Relaxed structures: P63/mmc Ti2AlN(0001) on Pnma K2SO4(001)

12 cells of Ti2AlN(0001) on 2 of K2SO4(001), with [11-20] along [010]; the film is strained by −4.6% and −4.6% in the plane and +2.7% along its normal. The learned potential PET-MAD placed the film on the substrate, for up to three pairs of terminations. DFT then relaxed up to 6 Å on each side of the interface, with the rest of the substrate held and the rest of the film rigid, and the same atoms of each slab alone.

The interface (24 Al, 32 K, 24 N, 64 O, 16 S and 48 Ti atoms), relaxed in r2SCAN+rVV10:
208
Lattice="5.6761 0 0 0 14.7506 0 0 0 46.08" pbc="T T F"
K 1.416 7.102 6.601
K 1.416 14.478 6.601
O 3.039 5.116 7.033
O 5.466 5.112 7.035
O 3.039 12.491 7.033
O 5.466 12.487 7.035
O 4.255 7.163 7.542
O 4.255 14.538 7.542
K 4.254 2.576 7.674
S 4.253 5.678 7.664
K 4.254 9.951 7.674
S 4.253 13.053 7.664
O 1.417 2.078 7.832
O 1.417 9.453 7.832
O 4.251 5.277 9.104
O 4.251 12.652 9.104
S 1.418 1.684 9.264
S 1.418 9.059 9.264
O 1.42 0.212 9.401
K 1.415 4.898 9.388
O 1.42 7.587 9.401
K 1.415 12.273 9.388
O 0.209 2.248 9.924
O 2.625 2.251 9.923
O 0.209 9.623 9.924
O 2.625 9.626 9.923
K 4.256 0.11 10.509
K 4.256 7.486 10.509
K 4.256 3.792 11.472
K 4.256 11.167 11.472
O 0.211 5.925 12.003
O 2.627 5.925 12.003
O 0.211 13.301 12.003
O 2.627 13.301 12.003
K 1.419 1.252 12.585
O 1.419 3.933 12.648
K 1.419 8.627 12.585
O 1.419 11.309 12.648
S 1.419 5.407 12.685
S 1.419 12.782 12.685
O 4.257 1.478 12.874
O 4.257 8.854 12.874
O 1.419 5.897 14.086
O 1.419 13.272 14.086
S 4.257 1.969 14.275
O 4.257 3.442 14.313
S 4.257 9.344 14.275
O 4.257 10.817 14.313
K 4.257 6.123 14.375
K 4.257 13.498 14.375
O 3.049 1.45 14.957
O 5.465 1.45 14.957
O 3.049 8.825 14.957
O 5.465 8.825 14.957
K 1.419 3.598 15.482
K 1.419 10.973 15.482
K 1.419 7.286 16.439
K 1.419 14.661 16.439
O 3.049 5.138 16.964
O 5.465 5.138 16.964
O 3.049 12.513 16.964
O 5.465 12.513 16.964
K 4.257 2.436 17.546
K 4.257 9.811 17.546
S 4.257 5.656 17.646
O 4.257 7.13 17.609
S 4.257 13.032 17.646
O 4.257 14.505 17.609
O 1.419 2.209 17.835
O 1.419 9.585 17.835
O 4.257 5.166 19.047
O 4.257 12.541 19.047
S 1.419 1.719 19.236
S 1.419 9.094 19.236
O 1.419 0.246 19.273
K 1.419 4.94 19.336
O 1.419 7.621 19.273
K 1.419 12.315 19.336
O 0.211 2.238 19.918
O 2.627 2.238 19.918
O 0.211 9.613 19.918
O 2.627 9.613 19.918
K 4.291 0.103 20.359
K 4.226 7.478 20.358
K 4.21 3.804 21.452
K 4.307 11.181 21.451
O 0.198 6.025 21.7
O 2.639 13.401 21.693
O 2.62 6.002 21.903
O 0.218 13.379 21.913
O 1.324 4.025 22.441
O 1.518 11.4 22.441
S 1.342 5.513 22.491
S 1.501 12.889 22.492
K 1.391 1.286 22.703
K 1.452 8.662 22.694
O 3.907 2.01 23.533
O 4.616 9.392 23.531
O 1.234 6.009 23.876
O 1.619 13.384 23.876
K 3.987 6.27 24.661
K 4.543 13.644 24.663
S 3.732 2.113 25.01
S 4.802 9.489 25.007
K 0.866 3.689 25.078
K 1.994 11.062 25.075
O 2.465 1.454 25.411
O 3.709 3.549 25.418
O 0.395 8.83 25.398
O 4.828 10.925 25.421
O 4.907 1.438 25.637
O 3.631 8.813 25.64
Ti 5.01 1.341 27.817
Ti 2.156 1.356 27.825
Ti 3.572 3.822 27.794
Ti 0.708 8.731 27.83
Ti 3.53 8.715 27.816
Ti 4.967 11.197 27.793
Ti 2.126 6.222 28
Ti 4.984 6.222 28.017
Ti 0.737 13.597 28
Ti 3.554 13.597 28.017
Ti 0.734 3.814 28.071
Ti 2.129 11.189 28.07
N 0.734 0.53 29.093
N 3.57 0.529 29.084
N 2.167 2.965 29.118
N 4.971 2.967 29.109
N 2.129 7.905 29.093
N 4.969 7.905 29.085
N 0.696 10.341 29.118
N 3.569 10.342 29.109
N 0.722 5.442 29.204
N 3.557 5.422 29.157
N 2.141 12.817 29.204
N 4.982 12.798 29.157
Ti 0.726 2.139 30.31
Ti 3.57 2.15 30.282
Ti 0.716 7.097 30.335
Ti 3.554 7.093 30.324
Ti 2.138 9.514 30.311
Ti 4.969 9.526 30.282
Ti 2.147 14.472 30.334
Ti 4.985 14.468 30.323
Ti 2.159 4.605 30.357
Ti 4.964 4.603 30.359
Ti 0.704 11.98 30.357
Ti 3.575 11.979 30.358
Al 2.141 1.339 32.616
Al 4.979 1.339 32.616
Al 0.722 3.797 32.616
Al 3.56 3.797 32.616
Al 2.141 6.256 32.616
Al 4.979 6.256 32.616
Al 0.722 8.714 32.616
Al 3.56 8.714 32.616
Al 2.141 11.173 32.616
Al 4.979 11.173 32.616
Al 0.722 13.631 32.616
Al 3.56 13.631 32.616
Ti 0.721 2.158 34.867
Ti 3.559 2.158 34.867
Ti 2.14 4.616 34.867
Ti 4.978 4.616 34.867
Ti 0.721 7.075 34.867
Ti 3.559 7.075 34.867
Ti 2.14 9.533 34.867
Ti 4.978 9.533 34.867
Ti 0.721 11.992 34.867
Ti 3.559 11.992 34.867
Ti 2.14 14.45 34.867
Ti 4.978 14.45 34.867
N 0.721 0.52 36.074
N 3.559 0.52 36.074
N 2.14 2.978 36.074
N 4.978 2.978 36.074
N 0.721 5.436 36.074
N 3.559 5.436 36.074
N 2.14 7.895 36.074
N 4.978 7.895 36.074
N 0.721 10.353 36.074
N 3.559 10.353 36.074
N 2.14 12.812 36.074
N 4.978 12.812 36.074
Ti 2.142 1.338 37.283
Ti 4.98 1.338 37.283
Ti 0.723 3.796 37.283
Ti 3.561 3.796 37.283
Ti 2.142 6.254 37.283
Ti 4.98 6.254 37.283
Ti 0.723 8.713 37.283
Ti 3.561 8.713 37.283
Ti 2.142 11.171 37.283
Ti 4.98 11.171 37.283
Ti 0.723 13.63 37.283
Ti 3.561 13.63 37.283
Al 0.722 2.154 39.543
Al 3.56 2.154 39.543
Al 2.141 4.613 39.543
Al 4.979 4.613 39.543
Al 0.722 7.071 39.543
Al 3.56 7.071 39.543
Al 2.141 9.53 39.543
Al 4.979 9.53 39.543
Al 0.722 11.988 39.543
Al 3.56 11.988 39.543
Al 2.141 14.447 39.543
Al 4.979 14.447 39.543

The strained slab of P63/mmc Ti2AlN(0001) alone (24 Al, 24 N and 48 Ti atoms), relaxed in r2SCAN+rVV10:
96
Lattice="5.6761 0 0 0 14.7506 0 0 0 25.6" pbc="T T F"
Ti 2.141 1.318 6.999
Ti 4.979 1.318 6.999
Ti 0.722 3.776 6.999
Ti 3.56 3.776 6.999
Ti 2.141 6.235 6.999
Ti 4.979 6.235 6.999
Ti 0.722 8.693 6.999
Ti 3.56 8.693 6.999
Ti 2.141 11.152 6.999
Ti 4.979 11.152 7
Ti 0.722 13.61 7
Ti 3.56 13.61 7
N 0.722 0.499 8.185
N 3.56 0.499 8.185
N 2.141 2.957 8.185
N 4.979 2.957 8.185
N 0.722 5.415 8.185
N 3.56 5.415 8.185
N 2.141 7.874 8.185
N 4.979 7.874 8.185
N 0.722 10.332 8.186
N 3.56 10.332 8.186
N 2.141 12.791 8.186
N 4.979 12.791 8.186
Ti 0.722 2.137 9.391
Ti 3.56 2.138 9.391
Ti 2.141 4.596 9.391
Ti 4.979 4.596 9.391
Ti 0.722 7.054 9.391
Ti 3.56 7.054 9.391
Ti 2.141 9.513 9.391
Ti 4.979 9.513 9.391
Ti 0.722 11.971 9.391
Ti 3.56 11.971 9.391
Ti 2.141 14.43 9.391
Ti 4.979 14.43 9.391
Al 2.142 1.32 11.676
Al 4.98 1.32 11.676
Al 0.723 3.779 11.676
Al 3.561 3.779 11.676
Al 2.142 6.237 11.676
Al 4.98 6.237 11.676
Al 0.723 8.696 11.676
Al 3.561 8.696 11.676
Al 2.142 11.154 11.676
Al 4.98 11.154 11.676
Al 0.723 13.613 11.676
Al 3.561 13.613 11.676
Ti 0.722 2.139 13.927
Ti 3.56 2.139 13.927
Ti 2.141 4.598 13.927
Ti 4.979 4.598 13.927
Ti 0.722 7.056 13.927
Ti 3.56 7.056 13.927
Ti 2.141 9.515 13.927
Ti 4.979 9.515 13.927
Ti 0.722 11.973 13.927
Ti 3.56 11.973 13.927
Ti 2.141 14.431 13.927
Ti 4.979 14.431 13.927
N 0.722 0.501 15.134
N 3.56 0.501 15.134
N 2.141 2.96 15.134
N 4.979 2.96 15.134
N 0.722 5.418 15.134
N 3.56 5.418 15.134
N 2.141 7.877 15.134
N 4.979 7.877 15.134
N 0.722 10.335 15.134
N 3.56 10.335 15.134
N 2.141 12.793 15.134
N 4.979 12.793 15.134
Ti 2.142 1.319 16.343
Ti 4.98 1.319 16.343
Ti 0.723 3.777 16.343
Ti 3.561 3.777 16.343
Ti 2.142 6.236 16.343
Ti 4.98 6.236 16.343
Ti 0.723 8.694 16.343
Ti 3.561 8.694 16.343
Ti 2.142 11.153 16.343
Ti 4.98 11.153 16.343
Ti 0.723 13.611 16.343
Ti 3.561 13.611 16.343
Al 0.722 2.136 18.603
Al 3.56 2.136 18.603
Al 2.141 4.594 18.603
Al 4.979 4.594 18.603
Al 0.722 7.053 18.603
Al 3.56 7.053 18.603
Al 2.141 9.511 18.603
Al 4.979 9.511 18.603
Al 0.722 11.97 18.603
Al 3.56 11.97 18.603
Al 2.141 14.428 18.603
Al 4.979 14.428 18.603

The interface (24 Al, 32 K, 24 N, 64 O, 16 S and 48 Ti atoms), relaxed in r2SCAN+rVV10:
208
Lattice="5.6761 0 0 0 14.7506 0 0 0 46.08" pbc="T T F"
K 1.416 7.102 6.513
K 1.416 14.478 6.513
O 3.039 5.116 6.944
O 5.466 5.112 6.946
O 3.039 12.491 6.944
O 5.466 12.487 6.946
O 4.255 7.163 7.453
O 4.255 14.538 7.453
K 4.254 2.576 7.586
S 4.253 5.678 7.575
K 4.254 9.951 7.586
S 4.253 13.053 7.575
O 1.417 2.078 7.744
O 1.417 9.453 7.744
O 4.251 5.277 9.016
O 4.251 12.652 9.016
S 1.418 1.684 9.176
S 1.418 9.059 9.176
O 1.42 0.212 9.313
K 1.415 4.898 9.3
O 1.42 7.587 9.313
K 1.415 12.273 9.3
O 0.209 2.248 9.835
O 2.625 2.251 9.835
O 0.209 9.623 9.835
O 2.625 9.626 9.835
K 4.256 0.11 10.42
K 4.256 7.486 10.42
K 4.256 3.792 11.383
K 4.256 11.167 11.383
O 0.211 5.925 11.915
O 2.627 5.925 11.915
O 0.211 13.301 11.915
O 2.627 13.301 11.915
K 1.419 1.252 12.497
K 1.419 8.627 12.497
O 1.419 3.933 12.559
S 1.419 5.407 12.597
O 1.419 11.309 12.559
S 1.419 12.782 12.597
O 4.257 1.478 12.786
O 4.257 8.854 12.786
O 1.419 5.897 13.998
O 1.419 13.272 13.998
S 4.257 1.969 14.187
O 4.257 3.442 14.224
S 4.257 9.344 14.187
O 4.257 10.817 14.224
K 4.257 6.123 14.287
K 4.257 13.498 14.287
O 3.049 1.45 14.869
O 5.465 1.45 14.869
O 3.049 8.825 14.869
O 5.465 8.825 14.869
K 1.419 3.598 15.394
K 1.419 10.973 15.394
K 1.419 7.286 16.351
K 1.419 14.661 16.351
O 3.049 5.138 16.876
O 5.465 5.138 16.876
O 3.049 12.513 16.876
O 5.465 12.513 16.876
K 4.257 2.436 17.458
O 4.257 7.13 17.52
K 4.257 9.811 17.458
O 4.257 14.505 17.52
S 4.257 5.656 17.558
S 4.257 13.032 17.558
O 1.419 2.209 17.747
O 1.419 9.585 17.747
O 4.257 5.166 18.959
O 4.257 12.541 18.959
S 1.419 1.719 19.148
S 1.419 9.094 19.148
O 1.419 0.246 19.185
K 1.419 4.94 19.248
O 1.419 7.621 19.185
K 1.419 12.315 19.248
O 0.211 2.238 19.83
O 2.627 2.238 19.83
O 0.211 9.613 19.83
O 2.627 9.613 19.83
K 4.29 0.094 20.304
K 4.226 7.469 20.306
K 4.285 3.779 21.441
K 4.231 11.155 21.44
O 2.624 5.992 21.748
O 0.216 13.369 21.749
O 0.195 6.023 21.762
O 2.646 13.401 21.762
K 1.523 1.241 22.335
O 1.386 3.996 22.319
K 1.319 8.615 22.333
O 1.455 11.373 22.317
S 1.409 5.478 22.427
S 1.432 12.854 22.427
O 4.798 1.563 23.277
O 3.725 8.937 23.268
O 1.417 5.92 23.837
O 1.424 13.296 23.837
O 4.082 3.602 24.36
K 4.208 6.326 24.408
O 4.436 10.976 24.354
K 4.31 13.7 24.406
S 4.151 2.131 24.49
S 4.369 9.505 24.483
O 2.821 1.529 24.642
O 0.024 8.906 24.639
K 1.266 3.593 24.981
K 1.577 10.969 24.98
O 5.01 1.766 25.679
O 3.509 9.139 25.671
Al 3.575 9.196 27.749
Al 4.946 1.821 27.75
Al 2.121 1.819 28.037
Al 3.536 4.288 28.026
Al 2.13 6.73 28.016
Al 4.977 6.728 28.039
Al 0.723 9.195 28.037
Al 4.985 11.662 28.025
Al 0.716 14.104 28.016
Al 3.544 14.103 28.039
Al 0.697 4.308 28.094
Al 2.148 11.682 28.094
Ti 0.7 1.013 30.259
Ti 3.559 1.015 30.256
Ti 2.129 3.471 30.312
Ti 4.965 3.458 30.273
Ti 0.714 5.931 30.296
Ti 3.551 5.917 30.296
Ti 2.146 8.388 30.259
Ti 4.962 8.39 30.257
Ti 0.716 10.846 30.312
Ti 3.556 10.833 30.273
Ti 2.131 13.306 30.296
Ti 4.971 13.292 30.296
N 2.131 0.196 31.491
N 4.968 0.185 31.496
N 0.708 2.64 31.502
N 3.551 2.64 31.504
N 2.131 5.103 31.515
N 4.971 5.094 31.504
N 0.714 7.572 31.491
N 3.553 7.56 31.496
N 2.137 10.015 31.502
N 4.971 10.015 31.505
N 0.714 12.478 31.515
N 3.551 12.47 31.504
Ti 2.13 1.815 32.703
Ti 4.969 1.816 32.7
Ti 0.71 4.278 32.712
Ti 3.553 4.278 32.714
Ti 2.132 6.741 32.708
Ti 4.972 6.739 32.707
Ti 0.715 9.191 32.703
Ti 3.553 9.191 32.7
Ti 2.136 11.653 32.712
Ti 4.968 11.653 32.714
Ti 0.713 14.116 32.708
Ti 3.549 14.114 32.707
Al 0.713 1 34.976
Al 3.551 1 34.976
Al 2.131 3.459 34.976
Al 4.97 3.459 34.976
Al 0.713 5.917 34.976
Al 3.551 5.917 34.976
Al 2.131 8.376 34.976
Al 4.97 8.376 34.976
Al 0.713 10.834 34.976
Al 3.551 10.834 34.976
Al 2.131 13.293 34.976
Al 4.97 13.293 34.976
Ti 2.134 1.821 37.236
Ti 4.972 1.821 37.236
Ti 0.715 4.28 37.236
Ti 3.553 4.28 37.236
Ti 2.134 6.738 37.236
Ti 4.972 6.738 37.236
Ti 0.715 9.197 37.236
Ti 3.553 9.197 37.236
Ti 2.134 11.655 37.236
Ti 4.972 11.655 37.236
Ti 0.715 14.114 37.236
Ti 3.553 14.114 37.236
N 2.133 0.181 38.444
N 4.971 0.181 38.444
N 0.714 2.64 38.444
N 3.552 2.64 38.444
N 2.133 5.098 38.444
N 4.971 5.098 38.444
N 0.714 7.557 38.444
N 3.552 7.557 38.444
N 2.133 10.015 38.444
N 4.971 10.015 38.444
N 0.714 12.474 38.444
N 3.552 12.474 38.444
Ti 0.714 1.003 39.652
Ti 3.552 1.003 39.652
Ti 2.133 3.462 39.652
Ti 4.971 3.462 39.652
Ti 0.714 5.92 39.652
Ti 3.552 5.92 39.652
Ti 2.133 8.378 39.652
Ti 4.971 8.378 39.652
Ti 0.714 10.837 39.652
Ti 3.552 10.837 39.652
Ti 2.133 13.295 39.652
Ti 4.971 13.295 39.652

The strained slab of P63/mmc Ti2AlN(0001) alone (24 Al, 24 N and 48 Ti atoms), relaxed in r2SCAN+rVV10:
96
Lattice="5.6761 0 0 0 14.7506 0 0 0 25.6" pbc="T T F"
Al 2.135 1.833 6.965
Al 4.973 1.833 6.965
Al 0.716 4.292 6.965
Al 3.554 4.292 6.965
Al 2.135 6.75 6.965
Al 4.973 6.75 6.965
Al 0.716 9.209 6.965
Al 3.554 9.209 6.965
Al 2.135 11.667 6.965
Al 4.973 11.667 6.965
Al 0.716 14.126 6.965
Al 3.554 14.126 6.965
Ti 0.717 1.019 9.236
Ti 3.555 1.019 9.236
Ti 2.136 3.477 9.236
Ti 4.974 3.477 9.236
Ti 0.717 5.935 9.236
Ti 3.555 5.936 9.236
Ti 2.136 8.394 9.236
Ti 4.974 8.394 9.236
Ti 0.717 10.852 9.236
Ti 3.555 10.852 9.236
Ti 2.136 13.311 9.236
Ti 4.974 13.311 9.236
N 2.136 0.194 10.457
N 4.974 0.194 10.457
N 0.717 2.653 10.457
N 3.555 2.653 10.457
N 2.136 5.111 10.457
N 4.974 5.111 10.457
N 0.717 7.57 10.457
N 3.555 7.57 10.457
N 2.136 10.028 10.457
N 4.974 10.028 10.457
N 0.717 12.486 10.457
N 3.555 12.486 10.457
Ti 2.136 1.829 11.661
Ti 4.974 1.829 11.661
Ti 0.717 4.288 11.661
Ti 3.555 4.288 11.661
Ti 2.136 6.746 11.661
Ti 4.974 6.746 11.661
Ti 0.717 9.205 11.661
Ti 3.555 9.205 11.661
Ti 2.136 11.663 11.661
Ti 4.974 11.663 11.661
Ti 0.717 14.122 11.661
Ti 3.555 14.122 11.661
Al 0.717 1.012 13.926
Al 3.555 1.012 13.926
Al 2.135 3.47 13.926
Al 4.974 3.47 13.926
Al 0.717 5.929 13.926
Al 3.555 5.929 13.926
Al 2.135 8.387 13.926
Al 4.974 8.387 13.926
Al 0.717 10.845 13.926
Al 3.555 10.845 13.926
Al 2.135 13.304 13.926
Al 4.974 13.304 13.926
Ti 2.138 1.833 16.187
Ti 4.976 1.833 16.187
Ti 0.719 4.291 16.187
Ti 3.557 4.291 16.187
Ti 2.138 6.75 16.187
Ti 4.976 6.75 16.187
Ti 0.719 9.208 16.187
Ti 3.557 9.208 16.187
Ti 2.138 11.667 16.187
Ti 4.976 11.667 16.187
Ti 0.719 14.125 16.187
Ti 3.557 14.125 16.187
N 2.137 0.193 17.395
N 4.975 0.193 17.395
N 0.718 2.651 17.395
N 3.556 2.651 17.395
N 2.137 5.11 17.395
N 4.975 5.11 17.395
N 0.718 7.568 17.395
N 3.556 7.568 17.395
N 2.137 10.027 17.395
N 4.975 10.027 17.395
N 0.718 12.485 17.395
N 3.556 12.485 17.395
Ti 0.718 1.014 18.603
Ti 3.556 1.014 18.603
Ti 2.137 3.473 18.603
Ti 4.975 3.473 18.603
Ti 0.718 5.931 18.603
Ti 3.556 5.931 18.603
Ti 2.137 8.39 18.603
Ti 4.975 8.39 18.603
Ti 0.718 10.848 18.603
Ti 3.556 10.848 18.603
Ti 2.137 13.307 18.603
Ti 4.975 13.307 18.603
